Relaxed structures from a DFT study of one Al atom on free-standing monolayer h-BN with a 21.8° tilt boundary of pentagons and heptagons, with N-N bonds

They can include metastable forms and reference structures, such as a clean host or a free molecule. Learned potentials proposed many of the starting structures, and made any amorphous part.

A slab (AlB48N48, net moment 1 μB), relaxed in r2SCAN+rVV10:
97
Lattice="13.253 0 0 0 19.338 0 0 0 14" pbc="T T F"
N 2.93 0 5.63
N 9.558 0 5.631
N 5.166 0.715 5.805
B 3.793 1.108 5.759
B 3.793 18.23 5.758
N 5.166 18.623 5.804
B 1.541 0 5.912
B 8.158 0 5.886
B 10.401 1.105 5.865
B 10.401 18.234 5.867
N 11.78 0.711 6.025
N 7.593 1.363 6.045
B 6.183 1.685 6.041
N 3.303 2.399 5.994
N 9.926 2.402 6.035
N 3.303 16.939 5.991
N 9.926 16.937 6.036
B 6.183 17.653 6.04
N 7.593 17.975 6.045
N 11.78 18.628 6.027
N 0.974 1.363 6.073
N 0.974 17.975 6.072
B 12.829 1.686 6.179
B 1.881 2.525 6.163
B 8.497 2.526 6.16
N 5.689 3.061 6.246
N 5.689 16.277 6.243
B 1.881 16.813 6.161
B 8.497 16.812 6.16
B 12.829 17.652 6.177
N 12.318 3.055 6.338
B 4.277 3.407 6.283
B 10.903 3.403 6.343
B 4.277 15.931 6.28
B 10.903 15.935 6.342
N 12.318 16.284 6.337
N 8.031 3.859 6.45
N 8.031 15.479 6.447
N 1.409 3.854 6.474
B 6.619 4.135 6.505
B 6.619 15.203 6.502
N 1.409 15.484 6.471
B -0.001 4.133 6.557
N 3.797 4.72 6.623
N 3.797 14.618 6.619
B -0.001 15.205 6.555
N 10.423 4.719 6.653
B 2.362 4.922 6.708
B 8.985 4.922 6.708
B 2.362 14.416 6.705
B 8.985 14.416 6.705
N 10.423 14.619 6.651
N 6.152 5.474 6.805
N 12.781 5.472 6.84
N 6.152 13.864 6.802
N 12.781 13.866 6.839
B 4.747 5.784 6.871
B 11.375 5.782 6.901
B 4.747 13.554 6.868
B 11.375 13.556 6.899
N 1.883 6.228 7.07
N 8.507 6.229 7.063
B 0.462 6.527 7.122
B 7.086 6.527 7.102
B 0.462 12.811 7.12
B 7.085 12.811 7.099
N 1.883 13.11 7.067
N 8.507 13.109 7.059
N 4.283 7.121 7.18
N 10.91 7.12 7.197
N 4.283 12.217 7.177
N 10.91 12.218 7.195
B 2.857 7.252 7.354
B 9.481 7.251 7.357
N 6.602 7.878 7.4
N 13.231 7.878 7.417
B 5.193 8.263 7.366
B 11.82 8.263 7.383
B 5.193 11.075 7.365
B 11.82 11.075 7.382
N 6.602 11.46 7.399
N 13.23 11.46 7.416
B 2.857 12.087 7.351
B 9.481 12.087 7.354
N 4.644 9.669 7.501
N 11.27 9.669 7.515
B 0.975 8.839 7.74
B 7.597 8.839 7.728
B 3.205 9.669 7.736
B 9.828 9.669 7.739
B 0.975 10.499 7.739
B 7.598 10.499 7.727
N 2.373 8.493 7.797
N 8.996 8.493 7.794
N 2.373 10.846 7.795
N 8.996 10.845 7.792
Al 11.639 0.004 8.37

A slab (AlB48N48, net moment 1 μB), relaxed in r2SCAN+rVV10:
97
Lattice="13.253 0 0 0 19.338 0 0 0 14" pbc="T T F"
N 2.928 19.33 5.55
N 9.551 19.331 5.587
N 11.793 0.706 5.734
B 3.791 1.099 5.707
B 10.417 1.101 5.704
B 3.791 18.224 5.726
B 10.414 18.226 5.744
N 5.163 0.709 5.763
N 5.164 18.616 5.774
N 11.789 18.617 5.776
B 1.559 19.317 5.911
B 8.161 19.332 5.873
N 7.59 1.354 6.033
B 6.181 1.674 6.02
N 3.298 2.385 5.98
N 9.926 2.386 5.973
N 3.297 16.946 6.019
N 9.925 16.943 6.016
B 6.18 17.654 6.04
N 0.968 1.338 6.14
B 12.785 1.656 6.125
B 8.501 2.511 6.134
B 12.8 17.659 6.071
N 0.964 17.979 6.1
N 7.59 17.974 6.051
B 1.887 2.515 6.188
N 5.686 3.049 6.231
B 1.877 16.815 6.197
B 8.499 16.816 6.163
N 12.309 3.044 6.281
B 4.275 3.392 6.277
B 10.898 3.391 6.285
B 4.273 15.938 6.307
B 10.899 15.938 6.313
N 5.685 16.281 6.259
N 12.311 16.285 6.29
N 8.03 3.844 6.432
N 1.405 3.832 6.501
B 6.619 4.12 6.491
B 13.239 4.111 6.542
B 6.617 15.208 6.516
B 13.243 15.214 6.548
N 1.404 15.489 6.495
N 8.029 15.484 6.46
N 3.792 4.701 6.629
N 10.418 4.706 6.616
N 3.792 14.625 6.647
N 10.418 14.623 6.643
B 2.359 4.905 6.718
B 8.982 4.91 6.679
B 2.357 14.421 6.725
B 8.982 14.419 6.705
N 6.149 5.46 6.791
N 12.775 5.455 6.821
N 6.148 13.868 6.812
N 12.775 13.871 6.834
B 4.744 5.769 6.864
B 11.368 5.768 6.869
B 4.743 13.558 6.88
B 11.369 13.558 6.886
N 8.503 6.218 7.03
N 1.878 6.213 7.061
B 0.456 6.512 7.102
B 7.082 6.516 7.075
B 0.456 12.813 7.111
B 7.082 12.811 7.094
N 1.877 13.111 7.068
N 8.503 13.109 7.052
N 4.28 7.108 7.163
N 10.906 7.109 7.16
N 4.279 12.217 7.172
N 10.906 12.216 7.174
B 2.853 7.24 7.331
B 9.477 7.242 7.316
B 5.189 8.254 7.34
B 11.815 8.253 7.346
B 5.189 11.072 7.346
B 2.852 12.085 7.339
B 9.477 12.084 7.333
N 6.598 7.869 7.368
N 13.225 7.867 7.383
B 11.816 11.072 7.352
N 6.598 11.457 7.379
N 13.225 11.458 7.39
N 4.641 9.662 7.473
N 11.267 9.662 7.476
N 8.992 8.486 7.745
B 0.969 8.832 7.696
B 7.594 8.832 7.686
B 3.2 9.662 7.7
B 9.825 9.662 7.697
B 0.969 10.492 7.701
B 7.595 10.492 7.693
N 2.368 8.487 7.754
N 2.368 10.837 7.762
N 8.993 10.837 7.757
Al 0.763 0.678 8.45

A slab (AlB48N48, net moment 1 μB), relaxed in r2SCAN+rVV10:
97
Lattice="13.253 0 0 0 19.338 0 0 0 14" pbc="T T F"
N 2.922 0.003 5.548
N 9.545 0.003 5.579
B 3.785 1.112 5.705
B 10.407 1.11 5.726
B 3.785 18.237 5.722
B 10.411 18.234 5.706
N 11.786 18.63 5.731
N 5.157 0.72 5.759
N 11.782 0.718 5.761
N 5.157 18.628 5.772
B 1.552 0.02 5.906
B 8.154 0.004 5.867
N 7.584 1.363 6.034
B 6.174 1.685 6.018
B 12.793 1.679 6.048
N 3.29 2.394 5.98
N 9.918 2.394 5.987
N 3.291 16.956 6.011
N 9.92 16.952 5.989
B 6.174 17.665 6.034
N 7.584 17.984 6.039
N 0.957 1.361 6.077
B 8.492 2.522 6.137
B 8.495 16.827 6.149
B 12.778 17.684 6.135
B 1.871 2.526 6.161
N 5.679 3.059 6.225
B 1.88 16.825 6.213
N 0.961 18.002 6.15
N 12.305 3.054 6.257
B 4.267 3.403 6.267
B 10.892 3.402 6.281
B 4.269 15.949 6.308
B 10.891 15.949 6.306
N 5.679 16.292 6.257
N 12.302 16.296 6.302
N 8.023 3.856 6.426
N 1.397 3.852 6.453
B 6.611 4.132 6.481
B 13.236 4.127 6.51
B 6.612 15.221 6.516
N 1.398 15.51 6.53
N 8.024 15.497 6.456
N 3.786 4.717 6.603
N 10.412 4.717 6.607
N 10.411 14.635 6.64
B 13.233 15.23 6.568
B 2.351 4.921 6.682
B 8.976 4.921 6.67
B 2.352 14.437 6.75
B 8.976 14.431 6.703
N 3.786 14.641 6.662
N 6.142 5.473 6.775
N 12.768 5.469 6.796
B 4.737 5.783 6.842
N 6.142 13.881 6.817
N 12.769 13.886 6.846
B 11.363 5.782 6.852
B 4.738 13.572 6.89
B 11.362 13.572 6.891
N 1.871 6.229 7.027
N 8.497 6.231 7.018
B 0.449 6.527 7.075
B 7.076 6.528 7.061
N 4.273 7.123 7.14
N 10.9 7.122 7.145
B 0.449 12.828 7.124
B 7.076 12.824 7.095
N 1.871 13.128 7.088
N 8.497 13.122 7.053
N 4.273 12.232 7.182
N 10.9 12.23 7.176
B 2.845 7.254 7.306
B 9.471 7.254 7.304
B 5.182 8.267 7.325
B 11.809 8.266 7.332
B 5.183 11.084 7.347
B 9.471 12.096 7.332
N 6.592 7.881 7.355
N 13.219 7.88 7.364
B 11.809 11.085 7.352
N 6.592 11.469 7.378
N 13.219 11.471 7.395
B 2.846 12.098 7.35
N 4.634 9.675 7.466
N 11.261 9.675 7.469
N 2.361 8.498 7.737
N 8.986 8.498 7.736
B 0.962 8.843 7.682
B 7.588 8.843 7.677
B 3.193 9.673 7.692
B 9.819 9.673 7.689
B 0.962 10.503 7.699
B 7.588 10.503 7.688
N 2.361 10.848 7.762
N 8.986 10.848 7.752
Al 0.753 18.679 8.452

A slab (AlB48N48, net moment 1 μB), relaxed in r2SCAN+rVV10:
97
Lattice="13.253 0 0 0 19.338 0 0 0 14" pbc="T T F"
Al 12.079 19.305 4.8
N 2.93 -0.001 7.1
N 9.548 -0.001 7.122
N 11.8 0.72 7.127
B 10.405 18.226 7.147
N 11.802 18.617 7.125
B 3.793 1.106 7.225
B 10.406 1.109 7.153
B 3.793 18.233 7.241
B 1.536 0 7.344
N 5.165 0.714 7.278
N 5.165 18.625 7.288
B 8.156 0 7.377
B 12.824 1.692 7.447
N 9.927 2.394 7.418
N 9.927 16.942 7.417
N 0.967 1.362 7.517
N 7.591 1.362 7.518
B 6.182 1.683 7.505
N 3.302 2.394 7.459
N 3.301 16.948 7.488
B 12.824 17.646 7.457
B 6.182 17.656 7.516
N 0.967 17.978 7.532
N 7.591 17.976 7.521
B 1.878 2.521 7.607
B 8.5 2.519 7.593
B 1.878 16.82 7.631
B 8.5 16.819 7.597
N 5.688 3.059 7.695
N 12.317 3.056 7.657
B 4.277 3.404 7.727
B 10.902 3.404 7.691
B 10.902 15.934 7.699
N 5.688 16.282 7.716
N 12.317 16.283 7.669
B 4.277 15.937 7.755
N 1.406 3.856 7.876
N 8.034 3.853 7.876
B 6.621 4.131 7.936
B 13.249 4.132 7.919
B 13.249 15.208 7.938
N 1.406 15.485 7.902
N 8.034 15.486 7.889
N 3.796 4.721 8.046
N 10.424 4.717 8.025
N 10.424 14.623 8.038
B 6.621 15.209 7.955
B 2.36 4.923 8.111
B 8.987 4.92 8.104
B 2.36 14.419 8.139
B 8.987 14.419 8.117
N 3.796 14.621 8.075
N 6.153 5.473 8.224
N 12.779 5.471 8.21
N 6.153 13.868 8.245
N 12.779 13.869 8.228
B 4.747 5.784 8.286
B 11.374 5.783 8.27
B 4.747 13.557 8.309
B 11.374 13.557 8.284
N 1.88 6.231 8.458
N 8.509 6.229 8.456
B 0.46 6.527 8.499
B 7.087 6.527 8.506
B 0.46 12.813 8.519
B 7.087 12.813 8.522
N 1.88 13.11 8.483
N 8.509 13.111 8.471
N 4.283 7.122 8.585
N 10.91 7.12 8.572
N 4.283 12.218 8.604
N 10.91 12.219 8.584
B 2.855 7.253 8.747
B 9.483 7.252 8.74
N 6.603 7.879 8.803
N 13.229 7.878 8.795
B 5.193 8.264 8.772
B 11.819 8.263 8.76
B 5.193 11.075 8.782
B 11.819 11.076 8.768
N 6.604 11.46 8.814
N 13.229 11.461 8.809
B 2.855 12.087 8.767
B 9.483 12.087 8.752
N 4.643 9.669 8.911
N 11.271 9.669 8.897
B 0.971 8.839 9.124
B 7.6 8.839 9.126
B 3.202 9.668 9.138
B 9.83 9.668 9.127
B 0.971 10.498 9.132
B 7.601 10.498 9.131
N 2.37 8.493 9.188
N 8.999 8.492 9.182
N 2.37 10.844 9.2
N 8.999 10.844 9.19

A slab (AlB48N48, net moment 1 μB), relaxed in r2SCAN+rVV10:
97
Lattice="13.253 0 0 0 19.338 0 0 0 14" pbc="T T F"
Al 2.237 19.308 4.797
N 2.932 19.326 6.885
B 3.799 1.104 7.129
B 3.8 18.213 7.138
B 1.477 19.327 7.117
N 9.552 19.327 7.082
N 5.161 0.703 7.245
N 11.79 0.705 7.242
B 10.418 1.096 7.204
B 10.418 18.221 7.211
N 11.791 18.613 7.246
N 5.161 18.615 7.251
B 8.16 19.328 7.35
N 0.962 1.365 7.449
N 3.298 2.382 7.39
N 9.923 2.384 7.441
N 3.298 16.936 7.408
N 7.588 1.349 7.506
B 6.181 1.673 7.489
B 12.808 1.678 7.465
N 9.923 16.935 7.456
B 6.181 17.646 7.501
B 12.808 17.641 7.477
N 0.962 17.954 7.459
N 7.588 17.969 7.514
B 1.866 2.511 7.564
B 8.499 2.51 7.597
B 1.866 16.809 7.582
B 8.499 16.809 7.611
N 5.684 3.045 7.684
N 12.309 3.051 7.679
B 4.271 3.389 7.706
B 10.898 3.394 7.717
B 4.271 15.93 7.727
B 10.898 15.925 7.736
N 5.684 16.275 7.703
N 12.31 16.268 7.697
N 1.403 3.841 7.877
N 8.028 3.842 7.883
B 6.616 4.119 7.938
B 13.242 4.12 7.932
N 1.403 15.479 7.899
N 8.028 15.478 7.904
N 3.791 4.701 8.047
N 10.417 4.709 8.048
B 6.617 15.201 7.959
B 13.242 15.2 7.953
B 2.355 4.907 8.118
B 8.982 4.91 8.12
B 2.355 14.414 8.141
B 8.982 14.411 8.141
N 3.791 14.62 8.07
N 10.417 14.612 8.07
N 6.147 5.458 8.23
N 12.774 5.461 8.229
N 12.774 13.86 8.25
B 4.741 5.767 8.292
B 11.368 5.772 8.291
B 11.368 13.549 8.311
B 4.741 13.553 8.313
N 6.147 13.862 8.252
N 1.876 6.215 8.471
N 8.502 6.217 8.472
B 0.455 6.514 8.516
B 7.081 6.514 8.516
B 0.455 12.806 8.535
B 7.081 12.805 8.534
N 1.876 13.105 8.493
N 8.502 13.103 8.492
N 4.278 7.107 8.591
N 10.904 7.11 8.593
N 4.278 12.213 8.607
N 10.904 12.21 8.608
B 2.85 7.239 8.755
B 9.477 7.24 8.757
N 6.597 7.866 8.81
N 13.224 7.867 8.811
B 5.187 8.251 8.776
B 11.814 8.252 8.779
B 5.187 11.067 8.785
B 11.814 11.066 8.788
N 6.597 11.452 8.822
N 13.224 11.452 8.824
B 2.85 12.08 8.771
B 9.477 12.078 8.772
N 4.639 9.659 8.911
N 11.265 9.659 8.916
B 0.968 8.829 9.132
B 7.593 8.828 9.133
B 3.198 9.658 9.137
B 9.824 9.658 9.142
B 0.968 10.488 9.138
B 7.593 10.488 9.139
N 2.366 8.482 9.19
N 8.991 8.482 9.194
N 2.366 10.834 9.199
N 8.992 10.834 9.203

A slab (AlB48N48, net moment 1 μB), relaxed in r2SCAN+rVV10:
97
Lattice="13.253 0 0 0 19.338 0 0 0 14" pbc="T T F"
Al 12.902 0.009 4.945
N 2.913 0.002 6.725
N 9.569 0.001 6.839
B 1.472 0.002 6.924
B 3.771 18.24 6.945
N 5.155 0.715 7.035
N 11.826 0.729 6.976
B 3.771 1.1 6.952
B 10.425 1.112 6.972
B 10.425 18.228 6.964
N 5.155 18.624 7.03
N 11.826 18.612 6.97
B 8.166 0.001 7.128
N 7.595 1.355 7.303
B 6.174 1.673 7.297
N 3.298 2.388 7.27
N 9.937 2.384 7.28
N 3.298 16.951 7.255
N 9.937 16.954 7.264
B 6.174 17.665 7.287
N 7.595 17.984 7.295
N 0.971 1.374 7.391
B 12.838 1.7 7.382
B 8.503 2.511 7.427
B 8.503 16.826 7.412
B 12.838 17.638 7.372
N 0.971 17.964 7.382
B 1.881 2.512 7.494
N 5.69 3.048 7.525
N 5.69 16.289 7.509
B 1.881 16.826 7.479
N 12.316 3.046 7.621
B 4.273 3.387 7.577
B 10.905 3.391 7.616
B 10.905 15.946 7.597
B 4.273 15.95 7.558
N 12.316 16.291 7.604
N 8.037 3.84 7.738
N 8.037 15.496 7.719
N 1.411 3.84 7.822
B 6.621 4.117 7.791
B 6.62 15.22 7.772
N 1.411 15.497 7.802
B 0.003 4.118 7.881
N 3.798 4.7 7.943
N 3.798 14.637 7.921
N 10.424 14.636 7.93
B 0.003 15.219 7.861
N 10.424 4.701 7.95
B 2.364 4.906 8.037
B 8.987 4.907 7.996
B 2.364 14.43 8.016
B 8.986 14.43 7.976
N 6.155 5.458 8.094
B 4.748 13.57 8.15
N 6.155 13.878 8.074
N 12.781 13.88 8.142
N 12.781 5.456 8.163
B 4.748 5.767 8.169
B 11.376 5.768 8.201
B 11.376 13.569 8.182
N 8.509 6.217 8.34
N 8.509 13.12 8.322
N 1.884 6.217 8.382
B 0.464 6.516 8.429
B 7.087 6.516 8.375
N 4.286 12.227 8.449
B 0.464 12.82 8.41
B 7.087 12.821 8.358
N 1.884 13.12 8.361
N 4.286 7.11 8.464
N 10.912 7.111 8.477
N 10.912 12.226 8.463
B 2.86 7.245 8.639
B 9.482 7.245 8.621
B 5.194 8.258 8.628
B 5.194 11.08 8.619
B 11.822 11.08 8.647
N 6.604 11.466 8.645
B 2.86 12.093 8.623
B 9.482 12.094 8.607
N 6.604 7.872 8.656
N 13.231 7.873 8.7
B 11.822 8.258 8.656
N 13.231 11.465 8.688
N 4.648 9.67 8.754
N 11.273 9.67 8.772
N 8.996 8.495 9.032
B 0.978 8.84 9
B 7.598 8.84 8.964
B 3.208 9.67 8.987
B 9.829 9.67 8.979
B 0.978 10.5 8.994
B 7.598 10.5 8.958
N 2.376 10.845 9.046
N 8.996 10.845 9.023
N 2.376 8.495 9.055

A slab (AlB48N48, net moment 1 μB), relaxed in r2SCAN+rVV10:
97
Lattice="13.253 0 0 0 19.338 0 0 0 14" pbc="T T F"
N 2.384 8.485 5.041
N 8.988 8.488 5.022
B 9.823 9.663 5.045
B 0.985 10.492 5.037
N 2.384 10.839 5.006
N 8.988 10.837 4.991
B 0.985 8.833 5.06
B 7.592 8.832 5.102
B 3.214 9.662 5.092
B 7.592 10.494 5.082
N 11.271 9.664 5.228
N 13.233 7.867 5.341
N 4.652 9.664 5.324
B 11.82 11.084 5.321
N 13.234 11.464 5.295
B 9.477 12.105 5.34
B 9.477 7.227 5.394
N 6.602 7.86 5.415
B 11.819 8.247 5.354
B 5.196 11.081 5.429
N 6.602 11.471 5.375
B 2.864 12.096 5.412
N 10.91 7.093 5.516
B 2.864 7.236 5.47
B 5.196 8.25 5.46
N 10.91 12.241 5.46
B 0.466 6.513 5.626
N 4.289 7.103 5.65
N 4.289 12.231 5.594
B 0.467 12.823 5.557
B 7.085 12.836 5.612
N 8.504 13.142 5.597
N 1.887 6.207 5.726
N 8.504 6.194 5.666
B 7.085 6.498 5.673
N 1.888 13.13 5.651
B 11.371 13.592 5.716
B 11.371 5.745 5.789
N 12.783 13.886 5.773
N 12.782 5.452 5.853
B 4.753 5.76 5.946
B 4.753 13.576 5.879
N 6.158 13.898 5.909
B 8.982 14.461 5.915
N 10.415 4.674 6.029
B 8.982 4.876 5.988
N 6.158 5.439 5.978
B 2.365 14.432 6.045
N 10.415 14.664 5.95
B 2.364 4.905 6.124
N 3.801 14.639 6.138
B -0.001 15.203 6.135
B -0.001 4.135 6.213
N 3.801 4.699 6.215
B 6.63 15.245 6.197
N 8.043 15.534 6.192
N 8.043 3.802 6.259
B 6.63 4.092 6.263
N 1.405 15.488 6.318
B 10.89 3.381 6.441
N 1.405 3.849 6.394
B 10.891 15.955 6.369
N 12.31 16.236 6.418
N 12.31 3.101 6.492
B 4.28 15.949 6.502
N 5.699 16.306 6.516
B 8.527 2.478 6.612
N 5.699 3.028 6.575
B 4.28 3.385 6.568
B 8.527 16.854 6.56
B 1.857 16.8 6.74
N 9.946 16.986 6.734
N 7.63 1.329 6.812
B 6.205 1.652 6.804
N 9.945 2.346 6.791
B 1.857 2.532 6.798
N 3.291 16.936 6.848
B 6.205 17.678 6.77
N 7.63 18 6.784
N 3.291 2.395 6.906
N 0.903 17.925 7.031
N 5.161 18.617 7.036
B 8.257 19.331 7.047
N 5.161 0.708 7.054
B 3.781 1.1 7.12
N 0.903 1.401 7.069
B 12.755 17.414 7.138
B 3.781 18.225 7.091
B 1.476 19.331 7.143
B 12.754 1.91 7.188
N 2.905 19.33 7.244
B 10.453 1.209 7.503
B 10.454 18.107 7.47
N 9.644 19.326 7.527
N 11.792 1.299 8.035
N 11.794 18.007 7.997
Al 12.485 19.308 9.009

A slab (AlB48N48, net moment 1 μB), relaxed in r2SCAN+rVV10:
97
Lattice="13.253 0 0 0 19.338 0 0 0 14" pbc="T T F"
N 2.408 8.534 5.111
N 8.995 8.513 5.221
B 1.002 8.876 5.165
N 8.963 10.87 5.224
B 7.599 8.861 5.317
B 3.22 9.714 5.278
B 9.812 9.695 5.261
B 0.981 10.532 5.261
B 7.568 10.526 5.325
N 2.379 10.89 5.281
B 2.901 7.286 5.535
N 13.251 7.913 5.47
N 11.26 9.69 5.452
B 9.498 7.263 5.629
N 6.625 7.886 5.638
B 5.217 8.285 5.643
B 11.832 8.285 5.554
N 4.65 9.698 5.558
B 11.799 11.092 5.618
N 13.217 11.461 5.622
N 4.322 7.129 5.749
N 6.573 11.492 5.676
B 9.437 12.118 5.656
N 1.928 6.269 5.808
B 0.499 6.575 5.784
N 10.93 7.134 5.762
B 5.173 11.108 5.757
B 2.839 12.1 5.837
N 10.87 12.227 5.822
N 8.544 6.221 5.923
B 7.125 6.524 5.892
N 4.258 12.237 6.038
B 7.034 12.849 5.981
N 8.451 13.14 5.957
N 12.82 5.544 6.139
B 4.807 5.789 6.06
B 11.401 5.804 6.095
B 0.437 12.774 6.058
N 6.21 5.452 6.157
N 1.855 13.089 6.194
N 3.862 4.733 6.315
B 9.03 4.913 6.3
B 2.431 5.001 6.253
B 11.319 13.527 6.259
N 10.461 4.725 6.392
B 4.703 13.577 6.401
N 12.734 13.771 6.422
N 6.106 13.894 6.37
B 8.912 14.426 6.392
B 6.697 4.105 6.482
N 10.339 14.571 6.545
N 8.11 3.821 6.573
B 0.054 4.272 6.585
B 4.363 3.435 6.731
N 1.477 4.011 6.654
B 2.316 14.349 6.739
B 6.561 15.235 6.702
N 7.977 15.507 6.692
N 5.765 3.036 6.758
N 3.748 14.615 6.79
B 10.94 3.443 6.856
B 8.595 2.492 6.965
N 12.373 3.262 6.987
N 7.682 1.336 7.14
B 6.252 1.653 7.07
B 13.187 14.98 7.051
N 5.63 16.296 7.08
B 8.471 16.803 7.131
N 10.024 2.355 7.179
N 3.384 2.493 7.175
B 1.981 2.78 7.154
N 1.344 15.309 7.209
B 10.776 15.756 7.209
B 4.199 15.947 7.176
N 5.176 0.725 7.346
B 6.154 17.673 7.266
N 7.591 17.991 7.262
B 8.279 19.322 7.44
B 3.838 1.193 7.49
N 12.171 15.851 7.54
N 9.862 16.849 7.483
N 5.103 18.633 7.492
B 12.855 2.053 7.569
N 3.206 16.929 7.643
B 10.559 1.118 7.742
N 1.054 1.796 7.654
B 3.711 18.264 7.749
B 1.753 16.605 7.761
N 2.932 0.146 7.906
N 9.677 19.297 7.889
N 11.977 1.06 8.033
B 1.617 0.574 8.097
B 10.376 18.018 8.157
B 12.567 16.951 8.322
N 0.708 17.424 8.349
Al 12.946 19.016 8.712
N 11.601 17.859 8.889

A slab (AlB48N48, net moment 1 μB), relaxed in r2SCAN+rVV10:
97
Lattice="13.253 0 0 0 19.338 0 0 0 14" pbc="T T F"
N 11.6 17.846 5.125
Al 12.944 19.007 5.283
B 12.567 16.949 5.706
N 0.707 17.421 5.672
B 1.616 0.566 5.892
B 10.376 18.013 5.856
N 11.975 1.056 5.951
N 2.932 0.141 6.09
N 9.676 19.292 6.11
B 10.558 1.116 6.245
N 1.054 1.792 6.326
B 1.753 16.605 6.263
B 3.711 18.261 6.259
B 12.854 2.051 6.408
N 3.206 16.927 6.375
B 3.837 1.191 6.498
N 12.172 15.857 6.498
N 9.863 16.85 6.543
N 5.102 18.63 6.515
N 5.175 0.724 6.648
B 8.278 19.32 6.561
B 6.153 17.672 6.747
N 7.591 17.991 6.749
N 10.023 2.355 6.801
N 3.384 2.494 6.8
B 1.981 2.78 6.818
N 1.344 15.312 6.821
B 10.777 15.76 6.825
B 4.199 15.947 6.845
N 7.681 1.336 6.852
B 6.251 1.653 6.919
N 5.63 16.296 6.94
B 8.471 16.804 6.89
B 8.595 2.492 7.018
N 12.373 3.265 6.982
B 13.188 14.985 6.984
B 10.94 3.445 7.116
N 5.764 3.037 7.22
B 4.362 3.437 7.241
N 3.748 14.616 7.233
N 1.476 4.014 7.308
B 2.316 14.351 7.288
B 6.562 15.237 7.32
N 7.978 15.509 7.333
N 8.11 3.823 7.405
B 0.054 4.276 7.379
B 6.696 4.107 7.493
N 10.339 14.575 7.488
N 3.861 4.737 7.65
N 10.461 4.728 7.579
B 4.703 13.578 7.619
N 12.735 13.776 7.612
N 6.106 13.895 7.65
B 8.912 14.429 7.635
B 9.03 4.915 7.674
B 2.43 5.005 7.71
N 6.209 5.454 7.815
N 12.82 5.548 7.825
N 1.855 13.091 7.831
B 11.319 13.53 7.771
B 4.807 5.791 7.91
B 11.401 5.806 7.875
N 4.258 12.237 7.977
B 0.438 12.776 7.968
B 7.034 12.849 8.036
N 8.544 6.223 8.052
B 7.125 6.525 8.085
N 8.451 13.141 8.064
N 1.928 6.271 8.156
B 0.499 6.577 8.184
N 4.322 7.13 8.225
N 10.93 7.135 8.215
B 5.173 11.107 8.25
B 2.839 12.1 8.182
N 10.87 12.228 8.198
N 6.625 7.885 8.345
B 5.217 8.284 8.342
N 6.573 11.49 8.333
B 2.901 7.286 8.439
B 9.498 7.263 8.351
B 11.832 8.284 8.431
N 4.65 9.696 8.439
B 11.799 11.091 8.393
N 13.217 11.46 8.395
B 9.437 12.117 8.361
N 13.251 7.913 8.509
N 11.26 9.688 8.546
B 7.599 8.858 8.673
B 3.22 9.71 8.721
B 9.812 9.692 8.738
B 0.982 10.528 8.747
B 7.568 10.523 8.679
N 2.38 10.887 8.731
N 8.995 8.509 8.767
B 1.002 8.872 8.825
N 8.963 10.866 8.784
N 2.408 8.53 8.875

A slab (AlB48N48, net moment 1 μB), relaxed in r2SCAN+rVV10:
97
Lattice="13.253 0 0 0 19.338 0 0 0 14" pbc="T T F"
Al 12.482 0.004 4.992
N 11.792 1.318 5.988
N 11.792 18.025 5.984
N 9.644 0.001 6.477
B 10.453 1.222 6.518
B 10.453 18.119 6.514
N 2.905 0.001 6.76
B 12.755 1.919 6.841
B 12.755 17.42 6.835
B 1.476 0.001 6.859
B 3.781 1.107 6.9
N 0.903 17.931 6.949
B 3.781 18.232 6.895
B 8.256 0.001 6.957
N 5.16 0.715 6.961
N 0.903 1.408 6.954
N 5.16 18.624 6.958
N 3.29 2.399 7.131
N 3.291 16.938 7.12
N 7.63 1.334 7.208
B 6.204 1.657 7.22
N 9.945 2.35 7.244
B 1.857 2.536 7.238
B 1.857 16.802 7.229
N 9.945 16.988 7.236
B 6.204 17.681 7.214
N 7.63 18.005 7.203
B 8.526 2.482 7.422
B 8.526 16.856 7.414
N 5.698 3.031 7.465
B 4.28 3.387 7.476
B 4.28 15.95 7.464
N 12.31 16.235 7.541
N 5.699 16.307 7.454
N 12.31 3.103 7.551
B 10.89 3.383 7.603
N 1.405 15.487 7.642
B 10.891 15.955 7.593
N 1.405 3.85 7.654
N 8.043 3.803 7.786
B 6.629 4.092 7.782
B 13.252 4.136 7.836
N 3.801 4.699 7.838
N 3.801 14.638 7.824
B -0.001 15.202 7.825
B 6.629 15.245 7.77
N 8.043 15.534 7.774
B 2.364 4.905 7.93
B 2.364 14.432 7.916
N 10.415 4.674 8.021
B 8.982 14.46 8.049
N 10.415 14.663 8.01
B 8.982 4.877 8.061
N 6.158 5.439 8.072
B 4.753 5.76 8.104
B 4.753 13.577 8.091
N 6.158 13.898 8.059
N 12.782 5.452 8.2
B 11.371 13.592 8.25
N 12.782 13.885 8.188
B 11.371 5.745 8.261
N 1.887 6.207 8.329
N 1.887 13.13 8.316
N 8.504 6.195 8.384
B 0.466 6.513 8.424
B 7.085 6.499 8.374
N 4.288 7.104 8.396
N 4.288 12.233 8.385
B 0.466 12.824 8.413
B 7.085 12.838 8.363
N 8.504 13.143 8.373
N 10.909 7.095 8.526
N 10.909 12.243 8.518
B 2.863 7.239 8.576
B 9.477 7.23 8.647
N 6.602 7.863 8.622
B 5.196 8.253 8.572
B 5.196 11.085 8.566
N 6.602 11.475 8.615
B 2.863 12.099 8.567
B 9.477 12.108 8.639
N 13.233 7.87 8.698
B 11.819 8.251 8.676
N 4.652 9.669 8.69
B 11.819 11.088 8.671
N 13.233 11.468 8.691
N 11.271 9.669 8.782
B 7.592 8.838 8.922
B 3.213 9.67 8.922
B 7.592 10.501 8.919
N 2.384 8.492 8.993
N 8.988 8.495 9.008
B 0.984 8.84 8.966
B 9.823 9.67 8.966
B 0.985 10.499 8.963
N 2.384 10.847 8.988
N 8.988 10.844 9.003
